Relaxed structures from a DFT study of Ni at the coincidence interface of Mo(110) with β-Si3N4(0001)

They can include metastable forms and reference structures, such as a clean host or a free molecule. Learned potentials proposed many of the starting structures, and made any amorphous part.

A periodic cell (Mo89N64NiSi48), relaxed in r2SCAN with the first 43 atoms held:
202
Lattice="0 7.7175 0 -13.6428 0 0 -1.589 -1.1952 25.0863" pbc="T T T"
Mo -8.42 0.877 0.298
Mo -11.044 1.123 0.42
Mo -5.679 1.087 0.377
Mo -12.134 3.573 0.398
Mo -6.43 3.648 0.365
Mo -1.152 3.65 0.389
Mo -9.145 3.692 0.401
Mo -12.894 6.326 0.419
Mo -1.97 6.362 0.403
Mo -0.095 1.065 0.539
Mo -3.803 3.901 0.468
Mo -4.747 6.328 0.488
Mo -2.956 1.171 0.599
Mo -10.226 6.048 0.669
Mo -7.429 6.262 0.733
N -11.529 1.501 22.033
N -2.222 1.028 22.066
N -6.637 1.457 22.091
Si -14.833 2.458 22.116
N -9.056 4.964 22.099
N -4.761 5.199 22.065
N -13.46 5.405 22.12
Si -10.848 -0.092 22.189
Si -8.401 1.648 22.213
Si -4.013 3.615 22.18
N -2.261 3.849 22.215
Si -1.586 5.47 22.223
Si -7.99 6.339 22.232
N -9.079 0.025 22.329
N -4.514 -0.034 23.431
Si -12.052 2.371 23.426
N -13.751 2.521 23.428
Si -2.784 0.249 23.51
Si -5.623 1.343 23.496
Si -12.49 5.491 23.542
Si -5.175 6.053 23.508
N -11.491 -0.788 23.635
N -8.998 2.539 23.582
N -4.45 2.666 23.573
N -11.335 4.028 23.596
Si -9.538 4.213 23.588
N -6.906 6.341 23.62
N -2.11 6.243 23.74
Mo -10.147 2.36 2.582
Mo -7.404 2.407 2.608
Mo -13.806 4.979 2.607
Mo -11.976 7.52 2.647
Mo -6.496 -0.101 2.725
Mo -12.898 2.397 2.704
Mo -4.699 2.445 2.682
Mo -1.969 2.449 2.663
Mo -11.072 4.914 2.691
Mo -5.589 4.973 2.73
Mo -2.878 5.017 2.68
Mo -1.066 7.542 2.676
Mo -9.243 7.553 2.687
Mo -3.807 7.563 2.683
Mo -8.307 4.93 2.751
Mo -13.79 1.126 4.895
Mo -11.057 1.111 4.906
Mo -8.341 1.123 4.896
Mo -5.595 1.137 4.902
Mo -2.871 1.131 4.911
Mo -11.977 3.676 4.9
Mo -9.237 3.674 4.903
Mo -6.503 3.689 4.92
Mo -3.77 3.709 4.92
Mo -1.058 3.71 4.913
Mo -12.88 6.262 4.896
Mo -10.156 6.26 4.908
Mo -7.423 6.271 4.928
Mo -4.696 6.269 4.926
Mo -1.962 6.279 4.912
Mo -11.969 -0.162 7.127
Mo -9.226 -0.152 7.128
Mo -6.503 -0.145 7.145
Mo -12.878 2.418 7.134
Mo -10.141 2.409 7.123
Mo -7.394 2.424 7.142
Mo -4.671 2.432 7.135
Mo -1.957 2.421 7.139
Mo -11.059 4.98 7.133
Mo -8.32 4.983 7.142
Mo -3.774 -0.145 7.155
Mo -1.067 -0.142 7.151
Mo -13.788 4.988 7.151
Mo -5.584 5.008 7.159
Mo -2.868 5.006 7.155
Mo -11.054 1.148 9.338
Mo -9.219 3.701 9.348
Mo -12.868 6.274 9.341
Mo -5.586 1.11 9.398
Mo -2.921 1.148 9.417
Mo -13.805 1.177 9.361
Mo -8.294 1.155 9.351
Mo -11.937 3.681 9.391
Mo -6.454 3.702 9.365
Mo -3.731 3.743 9.374
Mo -1.065 3.721 9.389
Mo -10.144 6.246 9.367
Mo -7.397 6.282 9.363
Mo -4.705 6.271 9.418
Mo -1.971 6.3 9.419
Mo -9.157 -0.14 11.409
Ni -4.692 2.605 11.381
Mo -12.01 -0.125 11.473
Mo -7.36 2.454 11.534
Mo -13.596 4.977 11.504
Mo -1.053 -0.167 11.557
Mo -12.893 2.367 11.588
Mo -10.165 2.358 11.601
Mo -8.274 4.851 11.558
Mo -10.951 5.05 11.615
Mo -5.659 5.12 11.624
Mo -3.75 -0.085 11.683
Mo -6.415 -0.018 11.655
Mo -2.022 2.283 11.687
Mo -2.904 4.994 11.655
N -2.415 0.696 13.111
N -11.565 1.4 13.332
N -2.409 3.613 13.32
Si -4.166 3.447 13.422
N -6.817 1.33 13.458
N -9.191 4.971 13.508
N -4.71 5.113 13.495
Si -1.335 6.126 13.472
Si -10.91 -0.328 13.57
Si -8.552 1.588 13.582
Si -14.347 3.341 13.583
Si -8.052 6.311 13.576
N -9.184 -0.051 13.663
N -13.695 4.985 13.795
N -4.633 -0.026 14.713
Si -2.881 0.246 14.789
Si -5.73 1.361 14.835
Si -12.068 2.208 14.84
N -11.389 3.834 14.842
Si -5.275 6.051 14.843
N -4.628 2.717 14.928
Si -9.641 4.06 14.901
N -13.81 2.445 14.961
N -8.935 2.468 15.017
Si -12.462 5.197 15.013
N -7.036 6.241 14.977
N -2.061 6.433 14.988
N -11.473 6.641 15.024
N -2.352 1.071 16.272
N -11.611 1.387 16.327
N -6.648 1.407 16.346
Si -1.247 2.439 16.319
Si -4.062 3.638 16.318
N -2.294 3.864 16.259
N -4.798 5.244 16.327
Si -10.878 -0.209 16.421
N -9.118 -0.021 16.399
Si -8.404 1.595 16.419
N -9.138 4.889 16.372
N -13.454 5.286 16.445
Si -1.575 5.475 16.368
Si -8.06 6.28 16.405
N -4.581 -0.006 17.729
Si -2.825 0.199 17.738
Si -5.627 1.415 17.767
Si -12.128 2.258 17.754
N -13.9 2.396 17.768
N -8.877 2.464 17.849
N -4.56 2.823 17.784
N -11.407 3.869 17.794
Si -9.64 4.056 17.817
Si -5.295 6.096 17.771
N -7.061 6.266 17.834
N -2.066 6.322 17.812
Si -12.451 5.29 17.859
N -11.384 6.697 17.87
N -2.298 1.022 19.195
N -11.614 1.434 19.206
N -6.605 1.455 19.227
Si -1.238 2.436 19.213
Si -4.042 3.658 19.236
N -2.281 3.858 19.229
N -4.806 5.25 19.216
Si -10.85 -0.157 19.29
N -9.09 0.018 19.318
Si -8.369 1.627 19.292
N -9.112 4.903 19.251
N -13.444 5.339 19.287
Si -1.575 5.473 19.274
Si -8.045 6.31 19.292
Si -2.804 0.187 20.647
Si -12.107 2.317 20.621
N -13.873 2.444 20.636
N -11.363 -0.966 20.747
N -4.565 -0.003 20.673
Si -5.61 1.423 20.661
N -8.865 2.48 20.728
N -4.524 2.809 20.686
N -11.387 3.929 20.713
Si -9.609 4.085 20.706
Si -12.433 5.35 20.707
Si -5.283 6.097 20.664
N -7.042 6.305 20.726
N -2.079 6.301 20.729

A periodic cell (Mo89N64NiSi48), relaxed in r2SCAN with the first 43 atoms held:
202
Lattice="0 7.7175 0 -13.6428 0 0 -1.589 -1.1952 25.0863" pbc="T T T"
Mo -8.42 0.877 0.298
Mo -11.044 1.123 0.42
Mo -5.679 1.087 0.377
Mo -12.134 3.573 0.398
Mo -6.43 3.648 0.365
Mo -1.152 3.65 0.389
Mo -9.145 3.692 0.401
Mo -12.894 6.326 0.419
Mo -1.97 6.362 0.403
Mo -0.095 1.065 0.539
Mo -3.803 3.901 0.468
Mo -4.747 6.328 0.488
Mo -2.956 1.171 0.599
Mo -10.226 6.048 0.669
Mo -7.429 6.262 0.733
N -11.529 1.501 22.033
N -2.222 1.028 22.066
N -6.637 1.457 22.091
Si -14.833 2.458 22.116
N -9.056 4.964 22.099
N -4.761 5.199 22.065
N -13.46 5.405 22.12
Si -10.848 -0.092 22.189
Si -8.401 1.648 22.213
Si -4.013 3.615 22.18
N -2.261 3.849 22.215
Si -1.586 5.47 22.223
Si -7.99 6.339 22.232
N -9.079 0.025 22.329
N -4.514 -0.034 23.431
Si -12.052 2.371 23.426
N -13.751 2.521 23.428
Si -2.784 0.249 23.51
Si -5.623 1.343 23.496
Si -12.49 5.491 23.542
Si -5.175 6.053 23.508
N -11.491 -0.788 23.635
N -8.998 2.539 23.582
N -4.45 2.666 23.573
N -11.335 4.028 23.596
Si -9.538 4.213 23.588
N -6.906 6.341 23.62
N -2.11 6.243 23.74
Mo -10.15 2.348 2.58
Mo -7.405 2.391 2.606
Mo -0.166 4.966 2.606
Mo -11.979 7.509 2.648
Mo -6.495 -0.116 2.724
Mo -12.898 2.383 2.701
Mo -4.698 2.432 2.678
Mo -1.968 2.436 2.664
Mo -11.075 4.902 2.687
Mo -8.307 4.916 2.747
Mo -5.59 4.958 2.729
Mo -2.879 5.002 2.68
Mo -9.245 7.538 2.689
Mo -3.803 7.546 2.684
Mo -1.067 7.529 2.675
Mo -13.794 1.099 4.896
Mo -11.062 1.086 4.905
Mo -8.345 1.097 4.891
Mo -5.595 1.108 4.898
Mo -2.869 1.103 4.918
Mo -11.983 3.648 4.899
Mo -9.24 3.649 4.89
Mo -6.505 3.663 4.918
Mo -3.768 3.677 4.92
Mo -1.058 3.68 4.913
Mo -12.882 6.235 4.895
Mo -10.16 6.233 4.9
Mo -7.423 6.244 4.925
Mo -4.695 6.242 4.924
Mo -1.961 6.246 4.917
Mo -11.973 -0.207 7.128
Mo -9.237 -0.195 7.124
Mo -6.504 -0.188 7.149
Mo -1.049 -0.184 7.144
Mo -12.878 2.375 7.142
Mo -10.154 2.371 7.111
Mo -7.408 2.387 7.122
Mo -4.67 2.389 7.134
Mo -13.791 4.944 7.149
Mo -11.065 4.931 7.122
Mo -8.347 4.953 7.131
Mo -3.764 -0.189 7.154
Mo -1.948 2.379 7.162
Mo -5.579 4.961 7.151
Mo -2.861 4.969 7.166
Mo -5.609 1.032 9.327
Mo -8.32 1.104 9.328
Mo -9.233 3.658 9.336
Mo -6.516 3.677 9.299
Mo -12.877 6.206 9.306
Mo -13.747 1.1 9.416
Mo -11.049 1.109 9.352
Mo -2.862 1.066 9.389
Mo -11.947 3.636 9.39
Mo -3.76 3.677 9.392
Mo -1.049 3.67 9.415
Mo -10.172 6.21 9.367
Mo -7.41 6.216 9.365
Mo -4.707 6.23 9.433
Mo -1.967 6.249 9.442
Ni -11.959 -0.387 11.347
Mo -9.193 -0.174 11.384
Mo -4.731 2.396 11.364
Mo -7.399 2.394 11.503
Mo -13.542 4.978 11.515
Mo -1.007 -0.175 11.555
Mo -6.491 -0.1 11.641
Mo -12.884 2.316 11.635
Mo -10.216 2.319 11.578
Mo -8.302 4.814 11.559
Mo -10.918 4.957 11.603
Mo -5.65 5.008 11.642
Mo -2.029 2.261 11.738
Mo -2.863 4.988 11.659
Mo -3.787 -0.087 11.765
N -2.343 0.658 13.14
Si -11.095 -0.11 13.405
N -11.553 1.605 13.4
N -2.371 3.634 13.363
N -6.841 1.308 13.462
Si -4.121 3.508 13.497
N -9.184 4.992 13.497
N -4.684 5.177 13.498
Si -1.41 6.084 13.458
N -9.293 -0.007 13.609
Si -8.577 1.604 13.583
Si -14.31 3.368 13.604
Si -8.116 6.377 13.569
N -13.687 5.027 13.777
N -4.621 0.018 14.695
Si -2.857 0.257 14.807
Si -5.732 1.4 14.83
Si -5.292 6.101 14.842
Si -12.04 2.334 14.899
N -11.384 3.956 14.884
Si -9.636 4.114 14.904
N -11.555 6.783 14.911
N -13.789 2.513 15.002
N -8.941 2.512 15.01
N -4.639 2.769 14.971
Si -12.47 5.306 14.993
N -7.058 6.292 14.959
N -2.068 6.435 14.998
N -2.337 1.093 16.28
N -6.651 1.437 16.344
N -11.59 1.462 16.346
Si -1.245 2.476 16.338
Si -4.072 3.681 16.35
N -2.302 3.893 16.288
N -4.814 5.287 16.328
Si -10.896 -0.15 16.353
N -9.127 0.019 16.366
Si -8.41 1.632 16.409
N -9.133 4.931 16.377
N -13.455 5.34 16.437
Si -1.574 5.5 16.381
Si -8.065 6.325 16.4
N -4.582 0.026 17.728
Si -2.824 0.224 17.745
Si -5.633 1.444 17.767
Si -12.125 2.296 17.775
N -13.899 2.427 17.786
N -8.876 2.495 17.847
N -4.567 2.853 17.8
N -11.407 3.907 17.809
Si -9.641 4.088 17.817
Si -12.449 5.33 17.846
Si -5.302 6.131 17.776
N -7.066 6.304 17.833
N -2.073 6.345 17.822
N -11.386 6.739 17.82
N -2.299 1.04 19.203
N -11.612 1.453 19.211
N -6.608 1.472 19.227
Si -1.24 2.455 19.224
Si -4.044 3.68 19.248
N -2.283 3.877 19.241
N -4.81 5.272 19.217
Si -10.852 -0.139 19.265
N -9.092 0.037 19.305
Si -8.372 1.647 19.286
N -9.112 4.924 19.255
N -13.442 5.365 19.28
Si -1.573 5.491 19.277
Si -8.047 6.331 19.291
Si -2.806 0.195 20.649
Si -12.106 2.326 20.628
N -13.872 2.454 20.642
N -11.362 -0.955 20.731
N -4.567 0.007 20.675
Si -5.612 1.432 20.66
N -8.866 2.489 20.729
N -4.528 2.818 20.689
N -11.388 3.937 20.718
Si -9.611 4.093 20.704
Si -12.432 5.361 20.702
Si -5.285 6.108 20.668
N -7.044 6.317 20.727
N -2.08 6.309 20.734

A periodic cell (Mo89N64NiSi48), relaxed in r2SCAN with the first 43 atoms held:
202
Lattice="0 7.7175 0 -13.6428 0 0 -1.589 -1.1952 25.0863" pbc="T T T"
Mo -8.42 0.877 0.298
Mo -11.044 1.123 0.42
Mo -5.679 1.087 0.377
Mo -12.134 3.573 0.398
Mo -6.43 3.648 0.365
Mo -1.152 3.65 0.389
Mo -9.145 3.692 0.401
Mo -12.894 6.326 0.419
Mo -1.97 6.362 0.403
Mo -0.095 1.065 0.539
Mo -3.803 3.901 0.468
Mo -4.747 6.328 0.488
Mo -2.956 1.171 0.599
Mo -10.226 6.048 0.669
Mo -7.429 6.262 0.733
N -11.529 1.501 22.033
N -2.222 1.028 22.066
N -6.637 1.457 22.091
Si -14.833 2.458 22.116
N -9.056 4.964 22.099
N -4.761 5.199 22.065
N -13.46 5.405 22.12
Si -10.848 -0.092 22.189
Si -8.401 1.648 22.213
Si -4.013 3.615 22.18
N -2.261 3.849 22.215
Si -1.586 5.47 22.223
Si -7.99 6.339 22.232
N -9.079 0.025 22.329
N -4.514 -0.034 23.431
Si -12.052 2.371 23.426
N -13.751 2.521 23.428
Si -2.784 0.249 23.51
Si -5.623 1.343 23.496
Si -12.49 5.491 23.542
Si -5.175 6.053 23.508
N -11.491 -0.788 23.635
N -8.998 2.539 23.582
N -4.45 2.666 23.573
N -11.335 4.028 23.596
Si -9.538 4.213 23.588
N -6.906 6.341 23.62
N -2.11 6.243 23.74
Mo -10.153 2.354 2.583
Mo -7.411 2.4 2.61
Mo -0.168 4.973 2.605
Mo -11.98 7.513 2.65
Mo -6.502 -0.108 2.724
Mo -12.9 2.389 2.704
Mo -4.703 2.437 2.676
Mo -1.971 2.443 2.661
Mo -11.077 4.907 2.69
Mo -5.596 4.966 2.729
Mo -2.883 5.009 2.68
Mo -9.249 7.546 2.69
Mo -1.067 7.535 2.676
Mo -3.809 7.554 2.686
Mo -8.314 4.925 2.75
Mo -13.799 1.111 4.898
Mo -11.066 1.097 4.909
Mo -8.355 1.105 4.899
Mo -5.608 1.119 4.9
Mo -2.878 1.116 4.912
Mo -11.988 3.661 4.902
Mo -9.251 3.663 4.905
Mo -6.515 3.675 4.916
Mo -3.78 3.692 4.914
Mo -1.06 3.693 4.914
Mo -12.885 6.248 4.9
Mo -10.168 6.247 4.916
Mo -7.435 6.255 4.929
Mo -4.707 6.254 4.921
Mo -1.967 6.259 4.915
Mo -11.978 -0.176 7.14
Mo -9.244 -0.176 7.143
Mo -3.78 -0.17 7.144
Mo -1.063 -0.17 7.139
Mo -10.159 2.391 7.13
Mo -7.423 2.401 7.127
Mo -4.691 2.403 7.128
Mo -1.973 2.409 7.14
Mo -11.074 4.96 7.135
Mo -8.348 4.966 7.138
Mo -6.521 -0.179 7.158
Mo -12.875 2.393 7.152
Mo -13.792 4.967 7.158
Mo -5.608 4.98 7.156
Mo -2.876 4.984 7.156
Mo -5.628 1.054 9.32
Mo -9.25 3.672 9.347
Mo -6.53 3.687 9.298
Mo -12.872 6.256 9.343
Mo -11.027 1.092 9.403
Mo -8.329 1.113 9.368
Mo -2.895 1.088 9.369
Mo -13.827 1.168 9.371
Mo -11.948 3.661 9.396
Mo -3.784 3.705 9.383
Mo -1.075 3.7 9.393
Mo -10.16 6.218 9.414
Mo -4.719 6.234 9.426
Mo -7.45 6.261 9.426
Mo -1.989 6.273 9.419
Mo -4.753 2.434 11.359
Ni -9.233 -0.162 11.457
Mo -12.091 -0.104 11.501
Mo -7.418 2.399 11.501
Mo -8.286 4.798 11.545
Mo -13.599 4.976 11.496
Mo -1.034 -0.162 11.566
Mo -6.433 -0.106 11.621
Mo -12.889 2.393 11.583
Mo -10.196 2.386 11.606
Mo -10.935 5.069 11.639
Mo -3.815 -0.056 11.726
Mo -2.073 2.29 11.712
Mo -5.674 5.022 11.658
Mo -2.867 5.005 11.658
N -2.369 0.681 13.125
N -11.546 1.379 13.304
N -6.812 1.321 13.436
N -2.37 3.648 13.359
Si -10.869 -0.377 13.538
Si -4.114 3.512 13.496
N -9.18 5.016 13.484
N -4.671 5.181 13.5
Si -1.363 6.094 13.465
Si -7.994 6.34 13.524
N -9.157 -0.041 13.555
Si -8.551 1.604 13.571
Si -14.314 3.353 13.588
N -13.674 5.002 13.787
N -4.61 0.012 14.715
Si -2.851 0.255 14.794
Si -5.716 1.394 14.821
Si -12.044 2.202 14.822
N -11.371 3.838 14.818
Si -9.624 4.084 14.879
Si -5.258 6.093 14.857
N -13.786 2.452 14.963
N -8.921 2.485 15.006
N -4.625 2.763 14.968
Si -12.444 5.206 15.004
N -7.02 6.252 14.968
N -2.047 6.437 14.995
N -11.44 6.64 15.016
N -2.333 1.083 16.276
N -11.595 1.393 16.318
N -6.635 1.425 16.337
Si -1.229 2.45 16.321
Si -4.049 3.664 16.349
N -2.278 3.876 16.275
N -4.779 5.274 16.337
Si -10.861 -0.202 16.41
N -9.102 -0.008 16.364
Si -8.389 1.61 16.407
N -9.124 4.899 16.36
N -13.436 5.297 16.439
Si -1.558 5.486 16.372
Si -8.044 6.29 16.389
N -4.571 0.012 17.733
Si -2.813 0.211 17.739
Si -12.115 2.265 17.748
Si -5.619 1.431 17.765
N -13.887 2.405 17.771
N -8.868 2.47 17.841
N -4.554 2.84 17.799
N -11.393 3.876 17.784
Si -9.628 4.064 17.806
Si -5.287 6.116 17.778
N -7.054 6.279 17.83
N -2.053 6.333 17.815
Si -12.436 5.298 17.854
N -11.368 6.705 17.862
N -2.29 1.03 19.198
N -11.606 1.44 19.202
N -6.6 1.463 19.223
Si -1.23 2.444 19.214
Si -4.035 3.67 19.248
N -2.274 3.866 19.234
N -9.104 4.907 19.246
N -4.799 5.262 19.221
Si -10.844 -0.151 19.286
N -9.084 0.024 19.308
Si -8.364 1.633 19.286
N -13.434 5.345 19.282
Si -1.565 5.481 19.274
Si -8.039 6.316 19.286
Si -2.801 0.191 20.646
Si -12.103 2.32 20.62
N -13.869 2.447 20.638
N -11.359 -0.962 20.743
N -4.563 0.002 20.674
Si -5.608 1.427 20.661
N -8.862 2.482 20.725
N -4.523 2.813 20.689
N -11.383 3.932 20.71
Si -9.605 4.088 20.701
Si -12.429 5.353 20.706
Si -5.281 6.104 20.668
N -7.041 6.31 20.726
N -2.075 6.305 20.73

A periodic cell (Mo89N64NiSi48), relaxed in r2SCAN with the first 43 atoms held:
202
Lattice="0 7.7175 0 -13.6428 0 0 -1.589 -1.1952 25.0863" pbc="T T T"
Mo -8.42 0.877 0.298
Mo -11.044 1.123 0.42
Mo -5.679 1.087 0.377
Mo -12.134 3.573 0.398
Mo -6.43 3.648 0.365
Mo -1.152 3.65 0.389
Mo -9.145 3.692 0.401
Mo -12.894 6.326 0.419
Mo -1.97 6.362 0.403
Mo -0.095 1.065 0.539
Mo -3.803 3.901 0.468
Mo -4.747 6.328 0.488
Mo -2.956 1.171 0.599
Mo -10.226 6.048 0.669
Mo -7.429 6.262 0.733
N -11.529 1.501 22.033
N -2.222 1.028 22.066
N -6.637 1.457 22.091
Si -14.833 2.458 22.116
N -9.056 4.964 22.099
N -4.761 5.199 22.065
N -13.46 5.405 22.12
Si -10.848 -0.092 22.189
Si -8.401 1.648 22.213
Si -4.013 3.615 22.18
N -2.261 3.849 22.215
Si -1.586 5.47 22.223
Si -7.99 6.339 22.232
N -9.079 0.025 22.329
N -4.514 -0.034 23.431
Si -12.052 2.371 23.426
N -13.751 2.521 23.428
Si -2.784 0.249 23.51
Si -5.623 1.343 23.496
Si -12.49 5.491 23.542
Si -5.175 6.053 23.508
N -11.491 -0.788 23.635
N -8.998 2.539 23.582
N -4.45 2.666 23.573
N -11.335 4.028 23.596
Si -9.538 4.213 23.588
N -6.906 6.341 23.62
N -2.11 6.243 23.74
Mo -10.151 2.353 2.579
Mo -7.408 2.398 2.602
Mo -0.166 4.973 2.605
Mo -11.979 7.513 2.644
Mo -6.496 -0.11 2.722
Mo -12.9 2.389 2.7
Mo -4.7 2.436 2.676
Mo -1.97 2.442 2.66
Mo -11.075 4.906 2.686
Mo -8.308 4.921 2.747
Mo -5.591 4.963 2.725
Mo -2.88 5.007 2.68
Mo -9.245 7.545 2.685
Mo -1.068 7.534 2.672
Mo -3.805 7.553 2.683
Mo -13.798 1.111 4.891
Mo -11.062 1.097 4.9
Mo -8.346 1.104 4.887
Mo -5.599 1.116 4.89
Mo -2.871 1.114 4.908
Mo -11.983 3.66 4.894
Mo -9.244 3.658 4.893
Mo -6.504 3.672 4.917
Mo -3.77 3.689 4.915
Mo -1.059 3.694 4.908
Mo -12.884 6.248 4.891
Mo -10.166 6.245 4.902
Mo -7.427 6.251 4.92
Mo -4.7 6.252 4.918
Mo -1.964 6.257 4.912
Mo -11.981 -0.183 7.123
Mo -9.233 -0.179 7.12
Mo -3.771 -0.176 7.143
Mo -1.057 -0.166 7.133
Mo -12.891 2.398 7.13
Mo -10.151 2.387 7.112
Mo -7.41 2.401 7.117
Mo -4.675 2.394 7.123
Mo -1.967 2.402 7.145
Mo -13.793 4.958 7.149
Mo -11.067 4.957 7.123
Mo -8.341 4.964 7.12
Mo -5.584 4.974 7.142
Mo -6.497 -0.184 7.153
Mo -2.87 4.98 7.151
Mo -11.064 1.128 9.321
Mo -8.317 1.114 9.325
Mo -5.611 1.053 9.315
Mo -9.23 3.68 9.338
Mo -6.518 3.685 9.29
Mo -12.874 6.253 9.335
Mo -2.877 1.083 9.406
Mo -13.823 1.155 9.379
Mo -11.945 3.654 9.383
Mo -3.793 3.679 9.387
Mo -1.066 3.698 9.394
Mo -10.148 6.223 9.353
Mo -7.391 6.233 9.373
Mo -1.967 6.273 9.397
Mo -4.685 6.228 9.458
Mo -9.172 -0.155 11.4
Mo -12.021 -0.14 11.445
Mo -4.738 2.44 11.385
Ni -2.638 4.968 11.391
Mo -7.383 2.421 11.489
Mo -13.536 4.978 11.52
Mo -1.099 -0.244 11.614
Mo -6.45 -0.057 11.64
Mo -12.896 2.333 11.58
Mo -10.189 2.35 11.588
Mo -8.285 4.856 11.563
Mo -10.969 5.027 11.606
Mo -3.81 -0.063 11.693
Mo -2.056 2.27 11.732
Mo -5.628 5 11.684
N -2.346 0.701 13.142
N -11.553 1.432 13.346
N -6.789 1.363 13.445
N -2.32 3.944 13.405
Si -4.071 3.648 13.469
N -9.152 4.994 13.517
N -4.812 5.235 13.521
Si -1.642 5.69 13.462
Si -10.912 -0.283 13.561
Si -8.534 1.618 13.575
Si -14.279 3.294 13.574
Si -8.042 6.352 13.587
N -9.18 -0.018 13.658
N -13.68 4.977 13.758
N -4.611 0.038 14.735
Si -2.836 0.228 14.778
Si -5.686 1.44 14.82
N -11.383 3.873 14.839
Si -12.042 2.238 14.856
N -4.58 2.81 14.922
Si -9.632 4.092 14.903
Si -5.301 6.135 14.895
N -13.789 2.45 14.985
N -8.926 2.496 15.011
Si -12.472 5.238 14.989
N -7.048 6.304 15.005
N -2.126 6.363 14.97
N -11.469 6.674 15.013
N -2.313 1.049 16.268
N -11.593 1.415 16.337
N -6.626 1.465 16.331
Si -1.237 2.438 16.333
Si -4.054 3.679 16.343
N -2.282 3.864 16.295
N -4.799 5.284 16.348
Si -10.871 -0.185 16.418
N -9.114 0.013 16.405
Si -8.389 1.628 16.412
N -9.135 4.916 16.379
N -13.453 5.316 16.432
Si -1.577 5.479 16.378
Si -8.065 6.314 16.421
N -4.578 0.018 17.741
Si -2.818 0.207 17.738
Si -5.621 1.441 17.765
Si -12.12 2.276 17.763
N -13.891 2.406 17.78
N -8.87 2.486 17.848
N -4.553 2.845 17.792
N -11.404 3.888 17.795
Si -9.637 4.075 17.819
Si -12.449 5.309 17.849
Si -5.295 6.123 17.792
N -7.061 6.293 17.848
N -2.066 6.328 17.819
N -11.381 6.715 17.864
N -2.293 1.029 19.197
N -11.607 1.446 19.209
N -6.604 1.469 19.223
Si -1.235 2.444 19.219
Si -4.037 3.671 19.247
N -2.277 3.866 19.241
N -4.804 5.262 19.226
Si -10.849 -0.146 19.289
N -9.09 0.031 19.321
Si -8.368 1.64 19.289
N -9.112 4.917 19.257
N -13.441 5.35 19.282
Si -1.571 5.48 19.277
Si -8.046 6.324 19.3
Si -2.803 0.192 20.647
Si -12.105 2.323 20.625
N -13.87 2.448 20.64
N -11.363 -0.961 20.744
N -4.565 0.003 20.677
Si -5.61 1.429 20.66
N -8.864 2.486 20.729
N -4.524 2.813 20.688
N -11.387 3.934 20.715
Si -9.609 4.09 20.706
Si -12.432 5.355 20.705
Si -5.282 6.105 20.671
N -7.041 6.313 20.732
N -2.078 6.306 20.732
